Relaxed structures from a DFT study of these cases:
- Rh (Fm-3m)
- pseudomorphic Rh on Re(0001)

They can include metastable forms and reference structures, such as a clean host or a free molecule. Learned potentials proposed many of the starting structures, and made any amorphous part.

Whole layers (Re8Rh), relaxed in r2SCAN+rVV10 with the first 2 atoms held:
9
Lattice="2.7515 0 0 1.3758 2.3829 0 0 0 37.6" pbc="T T F"
Re 0 0 2
Re 2.752 1.589 4.226
Re 0 0 6.481
Re 2.752 1.589 8.682
Re 0 0 10.933
Re 2.752 1.589 13.146
Re 0 0 15.387
Re 2.752 1.589 17.587
Rh 0 0 19.653

Whole layers (Re8Rh), relaxed in r2SCAN+rVV10 with the first 2 atoms held:
9
Lattice="2.7515 0 0 1.3758 2.3829 0 0 0 37.6" pbc="T T F"
Re 0 0 2
Re 2.752 1.589 4.226
Re 0 0 6.473
Re 2.752 1.589 8.685
Re 0 0 10.914
Re 2.752 1.589 13.156
Re 0 0 15.354
Re 2.752 1.589 17.629
Rh 1.376 0.795 19.718

Whole layers (Re8Rh), relaxed in PBEsol with the first 2 atoms held:
9
Lattice="2.7509 0 0 1.3755 2.3824 0 0 0 37.5917" pbc="T T F"
Re 0 0 2
Re 2.751 1.588 4.225
Re 0 0 6.472
Re 2.751 1.588 8.672
Re 0 0 10.914
Re 2.751 1.588 13.126
Re 0 0 15.356
Re 2.751 1.588 17.561
Rh 0 0 19.618

Whole layers (Re8Rh), relaxed in rev-vdW-DF2 with the first 2 atoms held:
9
Lattice="2.7676 0 0 1.3838 2.3968 0 0 0 37.82" pbc="T T F"
Re 0 0 2.012
Re 2.768 1.598 4.251
Re 0 0 6.512
Re 2.768 1.598 8.72
Re 0 0 10.977
Re 2.768 1.598 13.198
Re 0 0 15.444
Re 2.768 1.598 17.657
Rh 0 0 19.732

Whole layers (Re8Rh), relaxed in RPBE with the first 2 atoms held:
9
Lattice="2.7849 0 0 1.3924 2.4118 0 0 0 38.0565" pbc="T T F"
Re 0 0 2.024
Re 2.785 1.608 4.278
Re 0 0 6.555
Re 2.785 1.608 8.781
Re 0 0 11.056
Re 2.785 1.608 13.294
Re 0 0 15.558
Re 2.785 1.608 17.785
Rh 0 0 19.88

Whole layers (Re8Rh2, net moment 0.9 μB), relaxed in r2SCAN+rVV10 with the first 2 atoms held:
10
Lattice="2.7515 0 0 1.3758 2.3829 0 0 0 37.6" pbc="T T F"
Re 0 0 2
Re 2.752 1.589 4.226
Re 2.751 0 6.482
Re 2.751 1.589 8.687
Re 2.751 0 10.934
Re 2.751 1.589 13.154
Re 2.75 0.001 15.387
Re 2.751 1.589 17.589
Rh 2.751 0 19.711
Rh 1.375 0.795 21.92

Whole layers (Re8Rh2, net moment 1.2 μB), relaxed in r2SCAN+rVV10 with the first 2 atoms held:
10
Lattice="2.7515 0 0 1.3758 2.3829 0 0 0 37.6" pbc="T T F"
Re 0 0 2
Re 2.752 1.589 4.226
Re 1.376 2.382 6.478
Re 2.752 1.588 8.688
Re 1.377 2.381 10.927
Re 2.752 1.587 13.159
Re 1.377 2.381 15.378
Re 2.753 1.587 17.596
Rh 1.377 2.381 19.703
Rh 2.753 1.587 21.876

Whole layers (Re8Rh2, net moment 0.3 μB), relaxed in PBEsol with the first 2 atoms held:
10
Lattice="2.7509 0 0 1.3755 2.3824 0 0 0 37.5917" pbc="T T F"
Re 0 0 2
Re 2.751 1.588 4.225
Re 0 0 6.468
Re 2.751 1.588 8.675
Re 0 0 10.907
Re 2.751 1.588 13.134
Re 0 0 15.348
Re 2.751 1.588 17.567
Rh 2.751 0 19.671
Rh 2.751 1.588 21.829

Whole layers (Re8Rh2, net moment 0.4 μB), relaxed in rev-vdW-DF2 with the first 2 atoms held:
10
Lattice="2.7676 0 0 1.3838 2.3968 0 0 0 37.82" pbc="T T F"
Re 0 0 2.012
Re 2.768 1.598 4.251
Re 1.384 2.396 6.507
Re 2.768 1.597 8.723
Re 1.384 2.396 10.969
Re 2.768 1.597 13.206
Re 1.385 2.396 15.434
Re 2.768 1.597 17.661
Rh 1.384 2.396 19.78
Rh 2.768 1.597 21.964

Whole layers (Re8Rh2, net moment 0.7 μB), relaxed in RPBE with the first 2 atoms held:
10
Lattice="2.7849 0 0 1.3924 2.4118 0 0 0 38.0565" pbc="T T F"
Re 0 0 2.024
Re 2.785 1.608 4.278
Re 0 0 6.55
Re 2.785 1.608 8.785
Re 2.785 0 11.047
Re 2.785 1.608 13.303
Re 2.785 0 15.546
Re 2.785 1.608 17.789
Rh 2.785 0 19.924
Rh 2.785 1.608 22.148

Whole layers (Re8Rh3, net moment 0.7 μB), relaxed in r2SCAN+rVV10 with the first 2 atoms held:
11
Lattice="2.7515 0 0 1.3758 2.3829 0 0 0 37.6" pbc="T T F"
Re 0 0 2
Re 2.752 1.589 4.226
Re 1.376 2.382 6.476
Re 2.752 1.588 8.689
Re 1.376 2.382 10.924
Re 2.752 1.588 13.159
Re 1.377 2.382 15.373
Re 2.753 1.587 17.596
Rh 1.377 2.381 19.699
Rh 2.753 1.587 21.901
Rh 1.377 2.382 24.003

Whole layers (Re8Rh3, net moment 0.2 μB), relaxed in r2SCAN+rVV10 with the first 2 atoms held:
11
Lattice="2.7515 0 0 1.3758 2.3829 0 0 0 37.6" pbc="T T F"
Re 0 0 2
Re 2.752 1.589 4.226
Re 0 0 6.479
Re 2.751 1.589 8.685
Re 2.751 0.001 10.929
Re 2.751 1.589 13.154
Re 2.751 0.001 15.378
Re 2.751 1.589 17.588
Rh 2.751 0.001 19.704
Rh 2.751 1.589 21.901
Rh 1.375 0.795 24.001

Whole layers (Re8Rh3), relaxed in PBEsol with the first 2 atoms held:
11
Lattice="2.7509 0 0 1.3755 2.3824 0 0 0 37.5917" pbc="T T F"
Re 0 0 2
Re 2.751 1.588 4.225
Re 0 0 6.47
Re 2.751 1.588 8.673
Re 2.751 0 10.909
Re 2.751 1.588 13.129
Re 2.751 0 15.348
Re 2.751 1.588 17.556
Rh 2.751 0 19.666
Rh 2.75 1.588 21.854
Rh 1.375 0.794 23.944

Whole layers (Re8Rh3), relaxed in rev-vdW-DF2 with the first 2 atoms held:
11
Lattice="2.7676 0 0 1.3838 2.3968 0 0 0 37.82" pbc="T T F"
Re 0 0 2.012
Re 2.768 1.598 4.251
Re 0 0 6.509
Re 2.768 1.598 8.721
Re 0 0 10.972
Re 2.768 1.598 13.2
Re 0 0 15.434
Re 2.768 1.598 17.651
Rh 0 0 19.777
Rh 2.767 1.598 21.987
Rh 1.384 0.799 24.101

Whole layers (Re8Rh3), relaxed in RPBE with the first 2 atoms held:
11
Lattice="2.7849 0 0 1.3924 2.4118 0 0 0 38.0565" pbc="T T F"
Re 0 0 2.024
Re 2.785 1.608 4.278
Re 2.785 0 6.552
Re 2.784 1.608 8.782
Re 2.784 0.001 11.05
Re 2.784 1.609 13.298
Re 2.784 0.001 15.547
Re 2.783 1.609 17.781
Rh 2.782 0.002 19.925
Rh 2.781 1.611 22.173
Rh 1.389 0.807 24.316

Whole layers (Re8Rh), relaxed in r2SCAN+rVV10 with the first 2 atoms held:
9
Lattice="2.7515 0 0 1.3758 2.3829 0 0 0 37.6" pbc="T T F"
Re 0 0 2
Re 2.752 1.589 4.226
Re 2.749 0.002 6.484
Re 2.748 1.591 8.685
Re 2.746 0.003 10.933
Re 2.745 1.593 13.159
Re 2.744 0.004 15.356
Rh 2.743 1.594 17.547
Re 2.743 0.005 19.652

Whole layers (Re8Rh), relaxed in r2SCAN+rVV10 with the first 2 atoms held:
9
Lattice="2.7515 0 0 1.3758 2.3829 0 0 0 37.6" pbc="T T F"
Re 0 0 2
Re 2.752 1.589 4.226
Re 1.376 2.383 6.473
Re 2.752 1.588 8.697
Re 1.376 2.382 10.913
Re 2.752 1.587 13.183
Re 1.376 2.381 15.333
Rh 2.752 1.586 17.574
Re 1.376 0.791 19.703

Whole layers (Re8Rh), relaxed in PBEsol with the first 2 atoms held:
9
Lattice="2.7509 0 0 1.3755 2.3824 0 0 0 37.5917" pbc="T T F"
Re 0 0 2
Re 2.751 1.588 4.225
Re 2.749 0.001 6.475
Re 2.748 1.59 8.674
Re 2.746 0.003 10.914
Re 2.745 1.591 13.135
Re 2.744 0.004 15.33
Rh 2.744 1.592 17.512
Re 2.743 0.004 19.613

Whole layers (Re8Rh), relaxed in rev-vdW-DF2 with the first 2 atoms held:
9
Lattice="2.7676 0 0 1.3838 2.3968 0 0 0 37.82" pbc="T T F"
Re 0 0 2.012
Re 2.768 1.598 4.251
Re 2.767 0.001 6.515
Re 2.766 1.599 8.724
Re 2.766 0.001 10.978
Re 2.765 1.599 13.212
Re 2.765 0.001 15.418
Rh 2.765 1.599 17.617
Re 2.765 0.002 19.734

Whole layers (Re8Rh), relaxed in RPBE with the first 2 atoms held:
9
Lattice="2.7849 0 0 1.3924 2.4118 0 0 0 38.0565" pbc="T T F"
Re 0 0 2.024
Re 2.785 1.608 4.278
Re 2.784 0.001 6.557
Re 2.784 1.609 8.784
Re 2.783 0.001 11.053
Re 2.783 1.609 13.307
Re 2.782 0.002 15.524
Rh 2.782 1.61 17.75
Re 2.782 0.002 19.883
